Relaxed point defects in CsAsO3 (Pbcm)

Each is one defect in a periodic cell, named by the atoms that it adds and removes. Nearby atoms may have rearranged, and its site needn't be the most stable one. Unless it was free, the lattice is the bulk crystal's, which may come from another functional.

One O vacancy (As16Cs16O47), relaxed in r2SCAN+rVV10:
79
Lattice="-12.0676 0 0 6.0338 0 -10.5938 -12.0676 -11.5196 10.5938" pbc="T T T"
Cs -5.812 -1.314 -9.27
Cs 0.364 -1.281 -9.27
O 2.601 -2.875 -7.948
O -3.821 -0.55 -6.791
As -2.841 -1.858 -6.676
O -1.203 -1.751 -6.698
As -8.9 -1.852 -6.609
O -7.265 -1.739 -6.601
O 2.124 -0.592 -6.607
O -9.482 -2.908 -5.303
O -3.437 -2.772 -5.283
O -3.925 -5.14 -4.058
Cs -12.343 -7.042 -3.991
Cs -6.31 -7.042 -3.955
O -1.24 -4.017 -4.012
As -2.874 -3.89 -4.006
Cs -5.775 -1.285 -3.96
Cs 0.258 -1.285 -3.986
O -9.959 -5.14 -3.888
O -7.274 -4.017 -3.933
As -8.908 -3.89 -3.939
O -9.471 -2.772 -2.663
O -3.448 -2.908 -2.642
As -15.22 -7.657 -1.288
As -9.197 -7.641 -1.32
O -10.832 -7.514 -1.332
O -4.79 -7.507 -1.348
O -14.2 -6.37 -1.295
O -8.152 -6.382 -1.317
Cs -11.804 -4.522 -1.334
Cs -5.727 -4.539 -1.309
As -8.875 -1.858 -1.27
As -2.866 -1.852 -1.337
O -1.231 -1.739 -1.345
O -3.91 -0.592 -1.339
O -7.237 -1.751 -1.247
O -9.855 -0.55 -1.154
O -14.68 -8.74 -0.028
O -8.64 -8.683 0.009
O -9.475 -2.959 -0.009
O -3.432 -2.875 0.003
O -8.247 -11.013 1.324
As -15.272 -9.905 1.324
O -16.924 -9.773 1.324
O -10.878 -9.804 1.324
As -9.237 -9.71 1.324
Cs -12.417 -7.062 1.324
Cs -6.273 -7.096 1.324
O -9.919 -5.256 1.324
O -3.912 -5.175 1.324
O -7.252 -4.059 1.324
O -13.296 -4.043 1.324
As -8.89 -3.987 1.324
As -2.862 -3.923 1.324
O -8.64 -8.683 2.64
O -14.68 -8.74 2.677
O -9.475 -2.959 2.657
As -15.22 -7.657 3.936
O -14.2 -6.37 3.943
Cs -18.354 -10.251 3.957
Cs -12.312 -10.22 4.036
As -9.197 -7.641 3.968
O -16.857 -7.507 3.997
O -10.832 -7.514 3.98
O -8.152 -6.382 3.965
Cs -11.804 -4.522 3.982
Cs -5.727 -4.539 3.957
O -8.618 -8.701 5.27
O -14.641 -8.619 5.338
O -14.206 -10.976 6.592
O -16.862 -9.813 6.61
O -10.828 -9.813 6.632
As -15.224 -9.692 6.61
As -9.19 -9.692 6.632
O -20.24 -10.976 6.65
O -20.674 -8.619 7.904
O -14.652 -8.701 7.972
Cs -18.345 -10.22 9.206
Cs -12.32 -10.251 9.285
